Relaxed surfaces of CaBaCs2H6 (Fm-3m)

Miller indices refer to the conventional cell with roughly a = 9.8 Å. A slab's termination, or an adsorbate's site, needn't be the most stable one. Unless it was free, the lattice is the bulk crystal's, which may come from another functional.

A (100) slab (3 Ba, 3 Ca, 6 Cs and 18 H atoms), relaxed in r2SCAN with the first 10 atoms held:
30
Lattice="6.8831 0 0 0 6.8831 0 0 0 28.705" pbc="T T F"
H 3.442 3.442 13.057
Cs 3.442 0 13.214
Cs 0 3.442 13.214
H 0 0 13.372
Ca 0 0 15.648
H 1.61 1.61 15.648
H 5.274 1.61 15.648
Ba 3.442 3.442 15.648
H 1.61 5.274 15.648
H 5.274 5.274 15.648
H 0 0 8.16
Cs 3.442 0 8.457
Cs 0 3.442 8.457
H 3.442 3.442 8.452
Ca 3.442 3.442 10.749
Ba 0 0 10.776
H 1.832 1.832 10.776
H 5.052 1.832 10.776
H 1.832 5.052 10.776
H 5.052 5.052 10.776
H 0 0 18.015
Cs 3.442 0 18.108
Cs 0 3.442 18.108
H 3.442 3.442 18.168
Ca 3.442 3.442 20.315
H 1.841 1.841 20.381
H 5.042 1.841 20.381
H 1.841 5.042 20.381
H 5.042 5.042 20.381
Ba 0 0 20.557

A (210) slab (5 Ba, 5 Ca, 10 Cs and 30 H atoms), relaxed in r2SCAN with the first 14 atoms held:
50
Lattice="9.7342 0 0 -4.8671 10.8832 0 0 0 27.2632" pbc="T T F"
Cs 2.434 1.088 12.543
Cs 7.301 1.088 12.543
H 4.867 6.389 12.473
H 0 6.671 12.614
H 4.867 3.335 13.491
H -2.276 8.707 13.632
Ca 0 8.707 13.632
H 2.276 8.707 13.632
Ba 4.867 8.707 13.632
H 0 3.195 13.772
H 0 10.742 14.65
Cs -2.434 5.442 14.72
Cs 2.434 5.442 14.72
H 0 0.141 14.79
Cs 7.29 3.648 8.474
H 4.754 8.805 8.619
H 7.356 0.299 8.876
H -0.349 5.858 9.231
H 2.228 0.011 9.277
Ba 4.795 0.046 9.374
Ca 4.787 10.832 9.373
H 5.063 5.286 9.499
Cs 2.73 7.198 10.03
H -0.24 2.081 10.121
Cs -2.712 7.531 10.356
H 5.03 2.181 10.51
Ba 0.095 4.385 11.367
H 4.763 10.067 11.431
Ca 4.893 4.295 11.494
H 7.193 4.284 11.52
H -0.028 9.79 11.537
H 2.643 4.345 11.649
H 2.224 2.185 15.614
H 7.408 2.245 15.743
H 0.028 7.623 15.726
Ca -0.026 2.235 15.769
H 4.971 7.346 15.832
Ba 4.772 2.145 15.896
H -0.162 4.349 16.753
Cs 2.712 9.882 16.907
H 5.107 4.449 17.143
Cs -2.73 10.215 17.233
H -0.196 1.244 17.764
Ba 0.072 6.484 17.889
Ca 4.947 6.581 17.89
H 5.216 0.672 18.032
H 2.639 6.519 17.986
H -2.489 6.23 18.387
H 4.98 8.608 18.644
Cs 7.311 2.882 18.789

A (311) slab (4 Ba, 4 Ca, 8 Cs and 24 H atoms), relaxed in r2SCAN with the first 15 atoms held:
40
Lattice="6.8831 0 0 -3.4416 11.4143 0 0 0 28.1199" pbc="T T F"
Ba 3.442 9.339 11.906
H 0 5.255 12.498
Cs 3.442 5.188 12.64
H -1.61 10.996 12.687
H 1.61 10.996 12.687
Ca 3.442 1.038 13.374
H 1.832 2.494 14.06
H 5.051 2.494 14.06
Cs 0 8.301 14.107
H 3.442 8.234 14.25
Ba 0 4.151 14.841
H 3.442 0.067 15.433
Cs 0 0 15.575
H 1.832 5.808 15.622
H 5.051 5.808 15.622
H 3.693 1.138 7.881
H -0.002 7.37 8.426
Cs 3.652 7.638 8.353
Ba 3.382 3.244 8.979
Cs 0.074 10.242 9.611
H 3.587 10.428 9.586
H 1.325 4.397 9.782
H 5.073 4.891 9.779
Ca -0.001 6.181 10.355
H 1.812 7.474 11.013
H -1.554 7.688 11.153
Cs -0.031 1.999 11.265
H 3.469 2.095 11.262
Ca 3.441 7.306 16.366
H -1.75 8.798 16.895
H 1.749 8.799 16.898
Cs 3.442 3.347 17.047
H -0.015 3.081 17.189
Ba -0.001 10.466 17.751
H 3.446 6.109 18.26
H 1.718 0.816 18.474
H 5.167 0.8 18.494
Cs -0.006 6.137 18.512
Ca -0.002 1.992 19.068
H 0 3.741 20.227

A (331) slab (5 Ba, 5 Ca, 10 Cs and 30 H atoms), relaxed in r2SCAN with the first 19 atoms held:
50
Lattice="6.8831 0 0 3.4416 15.0014 0 0 0 27.5459" pbc="T T F"
Ca 3.442 7.106 11.99
Cs 6.883 4.737 12.548
H 3.442 4.89 12.512
H 5.274 12.263 12.656
H 8.493 12.263 12.656
Ba 3.442 2.369 13.106
H 1.832 7.475 13.556
H 5.051 7.475 13.556
Cs 0 0 13.665
H 6.883 14.848 13.701
Ca 6.883 12.633 14.223
H 6.883 10.417 14.745
Cs 3.442 10.264 14.781
H 1.61 2.789 14.89
H 5.274 2.789 14.89
Ba 6.883 7.895 15.34
H 5.274 13.002 15.79
H 8.493 13.002 15.79
Cs 3.442 5.527 15.898
H 4.781 1.281 8.809
Ba 6.896 8.033 8.923
H 7.145 3.632 9.107
Cs 3.493 3.928 9.338
H 5.384 10.009 9.42
H 8.392 10.032 9.418
Ca 6.721 1.526 9.845
H 3.564 14.193 10.141
H 5.18 6.892 10.422
H 1.671 6.968 10.483
Cs 6.913 14.164 10.463
Ba 3.462 11.445 10.601
H 1.775 1.75 11.112
H 5.523 1.997 11.628
H 3.459 9.382 12.017
Cs 6.897 9.553 12.019
H 6.973 5.417 15.699
Ca 6.908 3.259 16.437
H 7.004 1.029 16.963
H 8.828 8.6 16.957
Cs 3.475 1.474 17.321
H 5.253 8.228 17.501
Ba 3.255 13.632 17.602
H 1.68 3.882 17.825
H 5.277 3.919 17.835
Cs 6.894 11.229 17.865
H 3.648 11.055 18.354
Ca 3.404 8.865 18.531
H 7.891 13.801 18.76
Cs 7.049 5.767 19.402
H 2.467 7.742 20.055
